Relaxed crystal structures

CuCdFeSnO5 (Pmn21), relaxed in r2SCAN+U:
{"group": "Pmn2_1", "cell": {"a": 3.271, "b": 11.857, "c": 5.914}, "sites": [["Fe", "2a", 0, 0.0062, 0], ["Cu", "2a", 0, 0.4967, 0.3357], ["Sn", "2a", 0, 0.2579, 0.6633], ["Cd", "2a", 0, 0.7436, 0.6643], ["O", "2a", 0, 0.9867, 0.6705], ["O", "2a", 0, 0.1713, 0.9599], ["O", "2a", 0, 0.8349, 0.0314], ["O", "2a", 0, 0.3426, 0.3644], ["O", "2a", 0, 0.6513, 0.3002]]}

Cu4MnFe3In8O20 (Pmm2), relaxed in r2SCAN+U:
{"group": "Pmm2", "cell": {"a": 6.669, "b": 11.854, "c": 5.775}, "sites": [["Mn", "1a", 0, 0, -0.0005], ["Fe", "1c", 0.5, 0, -0.0006], ["Fe", "2e", 0.2506, 0, 0.4998], ["O", "1a", 0, 0, 0.6582], ["O", "1c", 0.5, 0, 0.6705], ["O", "2e", 0.2554, 0, 0.1705], ["In", "2g", 0, 0.2556, 0.6652], ["In", "2h", 0.5, 0.259, 0.668], ["In", "4i", 0.2507, 0.2556, 0.1676], ["O", "2g", 0, 0.1621, 0], ["O", "2h", 0.5, 0.1704, -0.0011], ["O", "4i", 0.2512, 0.1701, 0.5015], ["O", "2g", 0, 0.344, 0.329], ["O", "2h", 0.5, 0.3452, 0.3339], ["O", "4i", 0.2457, 0.3444, 0.8361], ["Cu", "1b", 0, 0.5, 0.324], ["Cu", "1d", 0.5, 0.5, 0.3313], ["Cu", "2f", 0.2405, 0.5, 0.8401]]}

Cu4Cd4MnFe3Sn4O20 (Pmm2), relaxed in r2SCAN+U:
{"group": "Pmm2", "cell": {"a": 6.577, "b": 11.895, "c": 5.878}, "sites": [["Mn", "1a", 0, 0, 0.9737], ["Fe", "1c", 0.5, 0, 0.9884], ["Fe", "2e", 0.2525, 0, 0.4891], ["O", "1a", 0, 0, 0.6437], ["O", "1c", 0.5, 0, 0.661], ["O", "2e", 0.2548, 0, 0.1674], ["Sn", "2g", 0, 0.2528, 0.6634], ["Sn", "2h", 0.5, 0.2552, 0.667], ["Cd", "4i", 0.2502, 0.2599, 0.1655], ["O", "2g", 0, 0.1617, 0.9633], ["O", "2h", 0.5, 0.1703, 0.9669], ["O", "4i", 0.2513, 0.1685, 0.5227], ["O", "2g", 0, 0.3444, 0.3683], ["O", "2h", 0.5, 0.3456, 0.3733], ["O", "4i", 0.2454, 0.3445, 0.8056], ["Cu", "1b", 0, 0.5, 0.3851], ["Cu", "1d", 0.5, 0.5, 0.3908], ["Cu", "2f", 0.241, 0.5, 0.7832]]}

Cu5MnFe4In10O25 (Amm2), relaxed in r2SCAN+U:
{"group": "Amm2", "cell": {"a": 11.868, "b": 16.666, "c": 5.772}, "sites": [["Mn", "2a", 0, 0, -0.0006], ["Fe", "4d", 0, 0.2003, -0.0007], ["Fe", "4d", 0, 0.3999, -0.0005], ["O", "2a", 0, 0, 0.658], ["O", "4d", 0, 0.1998, 0.6707], ["O", "4d", 0, 0.3976, 0.6699], ["In", "4c", 0.256, 0, 0.6652], ["In", "8f", 0.2583, 0.1999, 0.6682], ["In", "8f", 0.2554, 0.3996, 0.6675], ["O", "4c", 0.162, 0, -0.0001], ["O", "8f", 0.17, 0.2005, 0.0003], ["O", "8f", 0.1699, 0.3997, 0.0014], ["O", "4c", 0.344, 0, 0.3286], ["O", "8f", 0.3454, 0.1998, 0.3343], ["O", "8f", 0.3443, 0.4017, 0.3363], ["Cu", "2b", 0.5, 0, 0.3235], ["Cu", "4e", 0.5, 0.1992, 0.3331], ["Cu", "4e", 0.5, 0.4034, 0.3401]]}

Cu4Mn3FeIn8O20 (Pmm2), relaxed in r2SCAN+U:
{"group": "Pmm2", "cell": {"a": 6.707, "b": 11.698, "c": 5.803}, "sites": [["Fe", "1a", 0, 0, -0.0023], ["Mn", "1c", 0.5, 0, 0.002], ["Mn", "2e", 0.251, 0, 0.4978], ["O", "1a", 0, 0, 0.6709], ["O", "1c", 0.5, 0, 0.6672], ["O", "2e", 0.2448, 0, 0.1646], ["In", "2g", 0, 0.2545, 0.6679], ["In", "2h", 0.5, 0.2508, 0.6657], ["In", "4i", 0.2495, 0.2552, 0.1658], ["O", "2g", 0, 0.1729, -0.0001], ["O", "2h", 0.5, 0.1642, 0.0021], ["O", "4i", 0.2495, 0.1643, 0.4983], ["O", "2g", 0, 0.343, 0.3383], ["O", "2h", 0.5, 0.3419, 0.333], ["O", "4i", 0.2546, 0.3426, 0.8301], ["Cu", "1b", 0, 0.5, 0.3435], ["Cu", "1d", 0.5, 0.5, 0.3365], ["Cu", "2f", 0.2598, 0.5, 0.8259]]}

Cu4Mn3FeIn8O20 (Pmm2), relaxed in r2SCAN:
{"group": "Pmm2", "cell": {"a": 6.691, "b": 11.676, "c": 5.789}, "sites": [["Fe", "1a", 0, 0, -0.0033], ["Mn", "1c", 0.5, 0, 0.0024], ["Mn", "2e", 0.2518, 0, 0.4975], ["O", "1a", 0, 0, 0.6689], ["O", "1c", 0.5, 0, 0.6676], ["O", "2e", 0.2453, 0, 0.1656], ["In", "2g", 0, 0.2548, 0.6678], ["In", "2h", 0.5, 0.2516, 0.6657], ["In", "4i", 0.2495, 0.2557, 0.1658], ["O", "2g", 0, 0.1727, -0.0001], ["O", "2h", 0.5, 0.1641, 0.0022], ["O", "4i", 0.2498, 0.1643, 0.4984], ["O", "2g", 0, 0.344, 0.3383], ["O", "2h", 0.5, 0.3431, 0.3329], ["O", "4i", 0.2544, 0.3436, 0.8301], ["Cu", "1b", 0, 0.5, 0.343], ["Cu", "1d", 0.5, 0.5, 0.3355], ["Cu", "2f", 0.2588, 0.5, 0.8267]]}

Cu4Mn3FeIn8O20 (P-6m2), relaxed in r2SCAN+U:
{"group": "P-6m2", "cell": {"a": 6.709, "c": 11.693}, "sites": [["Fe", "1a", 0, 0, 0], ["Mn", "3j", 0.4989, 0.5011, 0], ["O", "3j", 0.1644, 0.8356, 0], ["O", "1e", "2/3", "1/3", 0], ["In", "6n", 0.1661, 0.8339, 0.2552], ["In", "2i", "2/3", "1/3", 0.2501], ["O", "2g", 0, 0, 0.1727], ["O", "6n", 0.4987, 0.5013, 0.1645], ["O", "6n", 0.8306, 0.1694, 0.3425], ["O", "2h", "1/3", "2/3", 0.3423], ["Cu", "3k", 0.8265, 0.1735, 0.5], ["Cu", "1d", "1/3", "2/3", 0.5]]}

Cu4Mn3FeIn8O20 (Pm), relaxed in r2SCAN+U:
{"group": "Pm", "cell": {"a": 11.658, "b": 6.743, "c": 5.814, "beta": 89.98}, "sites": [["In", "1a", 0, 0, 0], ["Mn", "1b", 0.0002, 0.5, -0.004], ["Mn", "2c", -0.0002, 0.2516, 0.504], ["O", "1a", -0.0191, 0, 0.6509], ["O", "1b", 0.0048, 0.5, 0.6678], ["O", "2c", 0.008, 0.2607, 0.1746], ["Fe", "1a", 0.2611, 0, 0.6705], ["In", "1a", 0.75, 0, 0.6639], ["In", "1b", 0.2483, 0.5, 0.6681], ["In", "1b", 0.7442, 0.5, 0.6657], ["In", "2c", 0.2514, 0.2471, 0.17], ["In", "2c", 0.7378, 0.252, 0.1665], ["O", "1a", 0.1805, 0, 0.9822], ["O", "1a", 0.8193, 0, 0.0087], ["O", "1b", 0.1666, 0.5, 0.0005], ["O", "1b", 0.8341, 0.5, -0.0007], ["O", "2c", 0.1648, 0.2339, 0.5147], ["O", "2c", 0.8329, 0.2579, 0.4935], ["O", "1a", 0.3379, 0, 0.3555], ["O", "1a", 0.6534, 0, 0.3435], ["O", "1b", 0.3355, 0.5, 0.335], ["O", "1b", 0.6516, 0.5, 0.3317], ["O", "2c", 0.3399, 0.2431, 0.8241], ["O", "2c", 0.6553, 0.252, 0.8275], ["Cu", "1a", 0.4957, 0, 0.3603], ["Cu", "1b", 0.4937, 0.5, 0.3393], ["Cu", "2c", 0.4972, 0.2472, 0.818]]}
